Relaxed crystal structures

Mn5Co2 (C2/m), relaxed in r2SCAN:
{"group": "C2/m", "cell": {"a": 8.629, "b": 4.046, "c": 5.099, "beta": 87.63}, "sites": [["Mn", "2a", 0, 0, 0], ["Mn", "4i", 0.7112, 0, 0.1463], ["Mn", "4i", 0.1403, 0, 0.432], ["Co", "4i", 0.4287, 0, 0.2817]]}
